Relaxed surfaces of NaClTe2Hf8Si8P4Cu4Se2 (I4/mmm)

Miller indices refer to the conventional cell with roughly a = 3.6 Å, c = 81.4 Å. A slab's termination, or an adsorbate's site, needn't be the most stable one. Unless it was free, the lattice is the bulk crystal's, which may come from another functional.

A (001) slab (1 Cl, 4 Cu, 8 Hf, 1 Na, 4 P, 2 Se, 8 Si and 2 Te atoms), relaxed in r2SCAN+rVV10 with the first 23 atoms held:
30
Lattice="3.5864 0 0 0 3.5864 0 0 0 52.389" pbc="T T F"
Hf 1.793 1.793 12.264
Si 1.793 0 14.356
Si 0 1.793 14.356
Hf 0 0 16.49
P 1.793 1.793 17.403
Cu 1.793 0 19.013
Cu 0 1.793 19.013
P 0 0 20.62
Hf 1.793 1.793 21.547
Si 1.793 0 23.665
Si 0 1.793 23.665
Hf 0 0 25.781
Se 1.793 1.793 26.815
Se 0 0 28.91
Hf 1.793 1.793 29.943
Si 1.793 0 32.059
Si 0 1.793 32.059
Hf 0 0 34.178
P 1.793 1.793 35.104
Cu 1.793 0 36.712
Cu 0 1.793 36.712
P 0 0 38.322
Hf 1.793 1.793 39.235
Na 0 0 7.453
Cl 1.793 1.793 7.497
Te 0 0 10.835
Si 1.793 0 41.369
Si 0 1.793 41.369
Hf 0 0 43.46
Te 1.793 1.793 44.899

A (114) slab (5 Cl, 20 Cu, 40 Hf, 5 Na, 20 P, 10 Se, 40 Si and 10 Te atoms), relaxed in r2SCAN+rVV10 with the first 52 atoms held:
150
Lattice="5.0719 0 0 2.536 41.0393 0 0 0 27.5137" pbc="T T F"
Hf 2.536 21.645 11.498
Te 2.536 2.37 11.653
Si 3.804 33.139 11.651
Si 6.34 33.139 11.651
Hf 5.072 3.788 11.829
Si 1.268 15.258 11.98
Si 3.804 15.258 11.98
Hf 5.072 25.847 12.021
P 2.536 26.766 12.135
Hf 2.536 7.981 12.351
P 5.072 8.887 12.464
P 5.072 29.959 12.533
Hf 2.536 30.865 12.646
P 2.536 12.08 12.862
Hf 5.072 12.999 12.976
Si 3.804 23.587 13.017
Si 6.34 23.587 13.017
Hf 5.072 35.058 13.168
Si 1.268 5.706 13.346
Si 3.804 5.706 13.346
Te 2.536 36.476 13.345
Hf 2.536 17.201 13.5
Se 5.072 18.226 13.627
Cu 3.804 28.204 13.592
Cu 6.34 28.204 13.592
Na 2.536 39.786 13.757
Cl 5.072 39.786 13.757
Cu 1.268 10.328 13.921
Cu 3.804 10.328 13.921
Se 2.536 20.306 13.886
Hf 5.072 21.331 14.014
Te 5.072 2.057 14.169
Si 3.804 32.826 14.168
Si 6.34 32.826 14.168
Hf 2.536 3.474 14.346
Si 1.268 14.945 14.496
Si 3.804 14.945 14.496
Hf 2.536 25.533 14.537
P 5.072 26.453 14.652
Hf 5.072 7.667 14.868
P 2.536 8.573 14.981
P 2.536 29.646 15.05
Hf 5.072 30.551 15.162
P 5.072 11.766 15.378
Hf 2.536 12.685 15.493
Si 3.804 23.274 15.534
Si 6.34 23.274 15.534
Hf 2.536 34.744 15.685
Si 1.268 5.393 15.862
Si 3.804 5.393 15.862
Te 5.072 36.162 15.861
Hf 5.072 16.887 16.016
P 5.072 30.513 7.536
Te 2.536 36.425 7.517
P 2.536 12.736 7.861
Hf 2.536 31.223 7.88
Si 3.803 24.187 8.101
Si 6.341 24.187 8.101
Hf 5.072 13.461 8.229
Cl 5.072 40.145 8.236
Hf 5.072 35.551 8.305
Si 1.27 6.447 8.449
Si 3.802 6.447 8.449
Se 5.072 18.782 8.356
Na 2.536 40.486 8.459
Cu 3.798 28.792 8.57
Cu 6.346 28.792 8.57
Se 2.536 20.881 8.699
Hf 2.536 17.965 8.758
Te 5.072 2.872 8.921
Cu 1.27 10.998 8.899
Cu 3.802 10.998 8.899
Hf 5.072 21.885 9.031
Si 3.8 33.353 9.121
Si 6.344 33.353 9.121
Hf 2.536 4.182 9.324
Si 1.266 15.62 9.422
Si 3.806 15.62 9.422
P 5.072 27.08 9.484
Hf 2.536 26.17 9.565
P 2.536 9.26 9.794
Hf 5.072 8.375 9.911
P 2.536 30.187 10.111
Hf 5.072 31.111 10.198
P 5.072 12.349 10.426
Hf 2.536 13.307 10.512
Si 3.806 23.883 10.496
Si 6.338 23.883 10.496
Hf 2.536 35.325 10.601
Te 5.072 36.839 10.728
Si 1.27 6.048 10.837
Si 3.802 6.048 10.837
Hf 5.072 17.545 11.006
Cl 2.536 39.748 11.04
Na 5.072 40.195 10.996
Cu 3.832 28.462 11.101
Cu 6.312 28.462 11.101
Se 2.536 18.616 11.199
Cu 1.292 10.62 11.432
Cu 3.78 10.62 11.432
Se 5.072 20.593 11.36
Cu 3.828 27.912 16.082
Cu 6.316 27.912 16.082
Se 2.536 17.939 16.154
Se 5.072 19.916 16.315
Cu 1.296 10.07 16.412
Cu 3.776 10.07 16.412
Hf 2.536 20.987 16.507
Na 5.072 39.376 16.518
Cl 2.536 39.823 16.474
Si 3.806 32.484 16.676
Si 6.338 32.484 16.676
Te 2.536 1.693 16.786
Hf 5.072 3.208 16.912
Si 1.27 14.649 17.017
Si 3.802 14.649 17.017
Hf 5.072 25.225 17.001
P 2.536 26.183 17.087
Hf 2.536 7.421 17.316
P 5.072 8.345 17.403
Hf 2.536 30.157 17.603
P 5.072 29.272 17.72
Hf 5.072 12.362 17.949
P 2.536 11.452 18.03
Si 3.802 22.912 18.092
Si 6.342 22.912 18.092
Hf 5.072 34.35 18.189
Si 1.264 5.179 18.393
Si 3.808 5.179 18.393
Hf 2.536 16.647 18.482
Cu 3.806 27.534 18.614
Cu 6.338 27.534 18.614
Te 2.536 35.66 18.593
Se 5.072 17.651 18.814
Hf 5.072 20.567 18.756
Cu 1.262 9.74 18.944
Cu 3.81 9.74 18.944
Si 3.806 32.085 19.065
Si 6.338 32.085 19.065
Na 2.536 39.086 19.055
Hf 2.536 2.981 19.209
Se 2.536 19.75 19.158
Hf 2.536 25.071 19.285
Cl 5.072 39.426 19.277
Si 1.267 14.345 19.413
Si 3.805 14.345 19.413
Hf 5.072 7.31 19.634
P 5.072 25.797 19.653
Te 5.072 2.107 19.996
P 2.536 8.02 19.978

A (118) slab (5 Cl, 20 Cu, 40 Hf, 5 Na, 20 P, 10 Se, 40 Si and 10 Te atoms), relaxed in r2SCAN+rVV10 with the first 56 atoms held:
150
Lattice="5.0719 0 0 2.536 41.969 0 0 0 27.7395" pbc="T T F"
P 2.536 25.56 11.644
Hf 2.536 15.9 11.851
Si 3.804 31.945 11.928
Si 6.34 31.945 11.928
Hf 5.072 6.272 12.066
Se 5.072 16.903 12.101
Si 3.804 22.299 12.138
Si 6.34 22.299 12.138
P 2.536 7.157 12.287
P 5.072 28.682 12.422
Cl 2.536 38.904 12.354
Na 5.072 38.904 12.354
Si 1.268 13.541 12.57
Si 3.804 13.541 12.57
Se 2.536 18.937 12.607
Hf 2.536 29.568 12.642
Si 1.268 3.894 12.781
Si 3.804 3.894 12.781
Hf 5.072 19.939 12.857
P 5.072 10.28 13.065
Te 2.536 0.172 13.16
Hf 2.536 11.178 13.288
Cu 3.804 26.813 13.263
Cu 6.34 26.813 13.263
Hf 5.072 1.559 13.506
Hf 5.072 33.668 13.663
Cu 1.268 8.414 13.907
Cu 3.804 8.414 13.907
Hf 2.536 24.048 13.881
Te 2.536 35.055 14.009
P 5.072 24.947 14.105
Hf 5.072 15.288 14.312
Si 3.804 31.332 14.388
Si 6.34 31.332 14.388
Hf 2.536 5.659 14.527
Se 2.536 16.29 14.562
Si 3.804 21.686 14.599
Si 6.34 21.686 14.599
P 5.072 6.544 14.748
Na 2.536 38.291 14.815
Cl 5.072 38.291 14.815
P 2.536 28.069 14.882
Si 1.268 12.928 15.031
Si 3.804 12.928 15.031
Se 5.072 18.324 15.068
Hf 5.072 28.955 15.103
Si 1.268 3.282 15.242
Si 3.804 3.282 15.242
Hf 2.536 19.326 15.318
P 2.536 9.667 15.525
Te 2.536 41.528 15.621
Hf 5.072 10.565 15.749
Cu 3.804 26.2 15.723
Cu 6.34 26.2 15.723
Hf 2.536 0.946 15.967
Hf 2.536 33.055 16.124
P 5.072 29.781 7.526
Te 2.536 2.302 7.717
Hf 2.536 30.47 7.96
P 5.072 11.469 8.177
Te 2.536 35.73 8.222
Cu 3.799 27.956 8.35
Cu 6.345 27.956 8.35
Hf 2.536 12.153 8.621
Hf 5.072 2.819 8.769
Hf 5.072 34.725 8.889
Cu 1.281 9.623 8.972
Cu 3.791 9.623 8.972
P 5.072 26.103 9.021
Hf 2.536 25.278 9.191
Se 2.536 17.446 9.363
Si 3.801 32.455 9.429
Si 6.343 32.455 9.429
Hf 5.072 16.565 9.623
Cl 5.072 39.443 9.592
P 5.072 7.795 9.666
Si 3.796 22.856 9.674
Si 6.347 22.856 9.674
Na 2.536 38.957 9.667
Hf 2.536 6.987 9.803
Si 1.273 14.177 10.046
Si 3.799 14.177 10.046
Se 5.072 19.543 10
P 2.536 29.196 10.053
Hf 5.072 30.106 10.235
Si 1.272 4.581 10.298
Si 3.8 4.581 10.298
Hf 2.536 20.492 10.445
Te 5.072 0.733 10.564
P 2.536 10.839 10.694
Cu 3.839 27.366 10.815
Cu 6.305 27.366 10.815
Hf 5.072 11.767 10.869
Hf 2.536 2.218 11.008
Hf 2.536 34.229 11.145
Hf 5.072 24.666 11.446
Cu 1.239 8.999 11.459
Cu 3.833 8.999 11.459
Te 5.072 35.728 11.451
Cu 1.241 7.854 16.339
Cu 3.831 7.854 16.339
Hf 5.072 23.455 16.34
Te 5.072 34.389 16.536
P 2.536 24.364 16.571
Hf 2.536 14.734 16.812
Si 3.801 30.677 16.831
Si 6.343 30.677 16.831
Hf 5.072 5.113 16.958
Se 5.072 15.719 17.04
Si 1.272 21.052 17.095
Si 3.8 21.052 17.095
P 2.536 6.03 17.171
Cl 2.536 37.318 17.313
Se 2.536 17.632 17.417
Si 1.266 12.355 17.497
Si 3.806 12.355 17.497
P 5.072 27.399 17.501
Hf 2.536 28.255 17.466
Na 5.072 37.872 17.57
Si 1.268 2.745 17.689
Si 3.804 2.745 17.689
Hf 5.072 18.668 17.744
P 5.072 9.073 18.139
Hf 2.536 9.971 18.136
Cu 3.812 25.555 18.173
Cu 6.331 25.555 18.173
Hf 5.072 0.469 18.445
Te 5.072 41.085 18.396
Hf 5.072 32.318 18.584
Hf 2.536 22.89 18.685
Cu 1.272 7.247 18.785
Cu 3.8 7.247 18.785
P 5.072 23.76 19.028
Hf 5.072 14.162 19.199
Si 3.8 29.966 19.151
Si 6.343 29.966 19.151
Te 2.536 33.495 19.169
Hf 2.536 4.632 19.314
Si 1.256 20.462 19.513
Si 3.816 20.462 19.513
Se 2.536 15.122 19.65
P 5.072 5.472 19.659
Si 1.27 11.761 19.837
Si 3.802 11.761 19.837
Hf 2.536 18.051 19.918
Na 2.536 36.7 19.904
Si 1.27 2.296 20.061
Si 3.802 2.296 20.061
Se 5.072 17.186 20.228
Cl 5.072 37.092 20.186
